Relaxed structures: F-43m AlP(110) on Pa-3 FeS2(100)

4 cells of AlP(110) on 3 of FeS2(100), with [1-10] along [011]; the film is strained by +4.6% and −1.4% in the plane and −1.3% along its normal. The learned potential PET-MAD placed the film on the substrate, for up to three pairs of terminations. DFT then relaxed up to 6 Å on each side of the interface, with the rest of the substrate held and the rest of the film rigid, and the same atoms of each slab alone.

The interface (40 Al, 54 Fe, 40 P and 108 S atoms), relaxed in r2SCAN+rVV10:
242
Lattice="5.3892 5.3892 0 -10.7784 5.3892 0 0 0 56" pbc="T T F"
S -0.646 2.061 7.098
S -7.442 4.755 7.101
S -2.053 4.755 7.101
S 3.337 4.755 7.101
S -6.035 7.45 7.098
S -0.646 7.45 7.098
Fe -0.049 0.066 7.818
Fe -2.644 2.758 7.818
Fe 2.745 2.758 7.818
Fe -5.438 5.455 7.818
Fe -0.049 5.455 7.818
Fe -2.644 8.147 7.818
S -4.759 3.357 8.235
S 0.63 3.357 8.235
S -8.715 6.05 8.237
S -3.325 6.05 8.237
S 2.064 6.05 8.237
S -4.759 8.746 8.235
S -0.619 0.629 9.769
S -2.073 3.322 9.77
S 3.316 3.322 9.77
S -6.009 6.018 9.769
S -0.619 6.018 9.769
S -2.073 8.711 9.77
Fe -0.005 2.689 10.381
Fe -8.074 5.382 10.382
Fe -2.685 5.382 10.382
Fe 2.704 5.382 10.382
Fe -5.394 8.078 10.381
Fe -0.005 8.078 10.381
S -3.321 2.064 10.997
S -4.76 4.759 10.997
S 0.629 4.759 10.997
S -8.711 7.453 10.997
S -3.321 7.453 10.997
S -4.76 10.148 10.997
S -0.619 2.075 12.441
S -7.465 4.77 12.441
S -2.076 4.77 12.441
S 3.314 4.77 12.441
S -6.008 7.465 12.441
S -0.619 7.465 12.441
Fe 0 0 13.06
Fe -2.695 2.695 13.06
Fe 2.695 2.695 13.06
Fe -5.389 5.389 13.06
Fe 0 5.389 13.06
Fe -2.695 8.084 13.06
S -4.77 3.314 13.679
S 0.619 3.314 13.679
S -8.703 6.008 13.679
S -3.314 6.008 13.679
S 2.075 6.008 13.679
S -4.77 8.703 13.679
S -0.619 0.619 15.136
S -2.075 3.314 15.136
S 3.314 3.314 15.136
S -6.008 6.008 15.136
S -0.619 6.008 15.136
S -2.075 8.703 15.136
Fe -5.389 2.695 15.755
Fe 0 2.695 15.755
Fe -8.084 5.389 15.755
Fe -2.695 5.389 15.755
Fe 2.695 5.389 15.755
Fe -5.389 8.084 15.755
S -3.314 2.075 16.374
S 2.075 2.075 16.374
S -4.77 4.77 16.374
S 0.619 4.77 16.374
S -3.314 7.465 16.374
S -4.77 10.159 16.374
S -0.619 2.075 17.83
S -7.465 4.77 17.83
S -2.076 4.77 17.83
S 3.314 4.77 17.83
S -6.008 7.465 17.83
S -0.619 7.465 17.83
Fe 0 0 18.449
Fe -2.695 2.695 18.449
Fe 2.695 2.695 18.449
Fe -5.389 5.389 18.449
Fe 0 5.389 18.449
Fe -2.695 8.084 18.449
S -4.77 3.314 19.069
S 0.619 3.314 19.069
S -8.703 6.008 19.069
S -3.314 6.008 19.069
S 2.075 6.008 19.069
S -4.77 8.703 19.069
S -0.619 0.619 20.525
S -2.075 3.314 20.525
S 3.314 3.314 20.525
S -6.008 6.008 20.525
S -0.619 6.008 20.525
S -2.075 8.703 20.525
Fe -5.389 2.695 21.144
Fe 0 2.695 21.144
Fe -8.084 5.389 21.144
Fe -2.695 5.389 21.144
Fe 2.695 5.389 21.144
Fe -5.389 8.084 21.144
S -3.314 2.075 21.763
S 2.075 2.075 21.763
S -4.77 4.77 21.763
S 0.619 4.77 21.763
S -3.314 7.465 21.763
S -4.77 10.159 21.763
S -0.619 2.075 23.22
S -7.465 4.77 23.22
S -2.076 4.77 23.22
S 3.314 4.77 23.22
S -6.008 7.465 23.22
S -0.619 7.465 23.22
Fe 0 0 23.839
Fe -2.695 2.695 23.839
Fe 2.695 2.695 23.839
Fe -5.389 5.389 23.839
Fe 0 5.389 23.839
Fe -2.695 8.084 23.839
S -4.77 3.314 24.458
S 0.619 3.314 24.458
S -8.703 6.008 24.458
S -3.314 6.008 24.458
S 2.075 6.008 24.458
S -4.77 8.703 24.458
S -0.633 0.637 25.872
S -2.084 3.322 25.927
S -5.995 5.996 25.921
S -0.623 6.016 25.935
S -7.451 8.707 25.859
S -2.066 8.699 25.945
Fe -0.006 2.7 26.515
Fe -8.08 5.387 26.535
Fe 2.699 5.383 26.483
Fe -5.386 8.069 26.506
Fe -5.391 2.698 26.574
Fe -2.689 5.388 26.581
S 2.058 2.076 27.075
S -4.757 10.155 27.079
S -3.311 2.067 27.175
S -4.762 4.759 27.209
S 0.618 4.777 27.154
S -3.305 7.453 27.2
S 3.336 4.736 28.494
S -0.626 2.071 28.629
S -6.059 7.412 28.559
S -7.462 4.739 28.715
S -2.014 4.739 28.713
S -0.634 7.426 28.772
Fe -8.119 8.042 29.022
Fe -5.392 10.752 29.026
Fe -2.67 2.611 29.255
Fe 0.116 5.309 29.268
Fe -5.391 5.397 29.321
Fe -2.787 8.086 29.335
S -8.832 6.119 29.669
S -4.869 8.793 29.659
S 0.722 3.302 29.799
S 2.206 5.912 29.811
S -4.739 3.329 29.871
S -3.295 6.016 29.947
P -2.211 2.784 31.608
P -5.97 6.261 31.571
P 0.153 5.57 31.655
P -3.015 8.904 31.727
Al -2.092 5.098 31.861
Al -8.247 5.85 31.902
Al -5.37 8.529 31.913
Al -4.492 2.366 31.984
Al 1.501 4.241 33.246
Al -1.097 1.517 33.315
P 3.946 4.51 33.288
P 1.269 1.826 33.393
Al -5.204 5.553 33.684
P -2.908 5.913 33.847
Al -2.369 8.175 33.801
P -5.481 3.249 33.859
P -2.037 2.432 35.383
P 0.636 5.141 35.367
Al -8.583 6.281 35.424
Al -5.908 8.987 35.386
Al -1.726 4.79 35.516
P -6.244 6.637 35.492
Al 1.007 7.491 35.55
P -3.544 9.319 35.494
Al -1.117 1.507 37.361
P 1.241 1.844 37.361
P -5.496 3.191 37.361
Al 1.577 4.202 37.361
P 3.935 4.538 37.361
Al -5.159 5.549 37.361
P -2.801 5.886 37.361
Al -2.464 8.243 37.361
P -2.128 2.518 39.267
Al -1.791 4.875 39.267
P 0.567 5.212 39.267
Al -8.527 6.222 39.267
P -6.17 6.559 39.267
Al 0.904 7.57 39.267
Al -5.833 8.917 39.267
P -3.475 9.254 39.267
Al -1.117 1.507 41.174
P 1.241 1.844 41.174
P -5.496 3.191 41.174
Al 1.577 4.202 41.174
P 3.935 4.538 41.174
Al -5.159 5.549 41.174
P -2.801 5.886 41.174
Al -2.464 8.243 41.174
P -2.128 2.518 43.08
Al -1.791 4.875 43.08
P 0.567 5.212 43.08
Al -8.527 6.222 43.08
P -6.17 6.559 43.08
Al 0.904 7.57 43.08
Al -5.833 8.917 43.08
P -3.475 9.254 43.08
Al -1.109 1.5 44.963
P 1.255 1.83 44.997
P -5.481 3.178 44.997
Al 1.586 4.195 44.963
P 3.95 4.525 44.997
Al -5.151 5.542 44.963
P -2.787 5.872 44.997
Al -2.456 8.237 44.963
P -2.132 2.522 46.883
P 0.562 5.217 46.883
P -6.174 6.564 46.883
P -3.48 9.259 46.883
Al -1.791 4.877 46.963
Al -8.528 6.224 46.963
Al 0.903 7.571 46.963
Al -5.833 8.918 46.963
Al -0.829 1.218 48.322
Al 1.866 3.912 48.322
Al -4.871 5.259 48.322
Al -2.176 7.954 48.322
P 1.321 1.762 48.933
P -5.416 3.11 48.933
P 4.015 4.457 48.933
P -2.721 5.804 48.933

The strained slab of F-43m AlP(110) alone (40 Al and 40 P atoms), relaxed in r2SCAN+rVV10:
80
Lattice="5.3892 5.3892 0 -10.7784 5.3892 0 0 0 30.72" pbc="T T F"
P -2.022 2.393 6.632
P 0.672 5.089 6.633
P -6.064 6.436 6.634
P -3.369 9.13 6.634
Al -1.486 4.552 7.245
Al -8.222 5.899 7.246
Al 1.209 7.247 7.245
Al -5.528 8.594 7.246
Al -1.101 1.472 8.605
Al 1.593 4.167 8.605
Al -5.142 5.514 8.606
Al -2.448 8.209 8.606
P 1.256 1.81 8.69
P -5.481 3.157 8.69
P 3.95 4.505 8.69
P -2.786 5.852 8.69
P -2.089 2.459 10.577
Al -1.763 4.828 10.612
P 0.605 5.154 10.577
Al -8.499 6.175 10.612
P -6.131 6.502 10.577
Al 0.932 7.522 10.612
Al -5.804 8.87 10.612
P -3.436 9.196 10.577
Al -1.096 1.466 12.501
P 1.261 1.803 12.501
P -5.475 3.15 12.501
Al 1.598 4.16 12.501
P 3.956 4.497 12.501
Al -5.138 5.508 12.501
P -2.78 5.844 12.501
Al -2.444 8.202 12.501
P -2.107 2.476 14.407
Al -1.77 4.834 14.407
P 0.588 5.171 14.407
Al -8.507 6.181 14.407
P -6.149 6.518 14.407
Al 0.924 7.529 14.407
Al -5.812 8.876 14.407
P -3.454 9.213 14.407
Al -1.096 1.466 16.314
P 1.261 1.803 16.314
P -5.475 3.15 16.314
Al 1.598 4.16 16.314
P 3.956 4.497 16.314
Al -5.138 5.508 16.314
P -2.78 5.844 16.314
Al -2.444 8.202 16.314
P -2.107 2.476 18.22
Al -1.77 4.834 18.22
P 0.588 5.171 18.22
Al -8.507 6.181 18.22
P -6.149 6.518 18.22
Al 0.924 7.529 18.22
Al -5.812 8.876 18.22
P -3.454 9.213 18.22
Al -1.088 1.459 20.103
P 1.276 1.789 20.137
P -5.46 3.136 20.137
Al 1.606 4.154 20.103
P 3.971 4.484 20.137
Al -5.13 5.501 20.103
P -2.766 5.831 20.137
Al -2.436 8.196 20.103
P -2.111 2.481 22.023
P 0.583 5.176 22.023
P -6.153 6.523 22.023
P -3.459 9.217 22.023
Al -1.771 4.835 22.103
Al -8.507 6.183 22.103
Al 0.924 7.53 22.103
Al -5.813 8.877 22.103
Al -0.808 1.176 23.462
Al 1.886 3.871 23.462
Al -4.85 5.218 23.462
Al -2.155 7.913 23.462
P 1.341 1.721 24.073
P -5.395 3.068 24.073
P 4.036 4.416 24.073
P -2.701 5.763 24.073
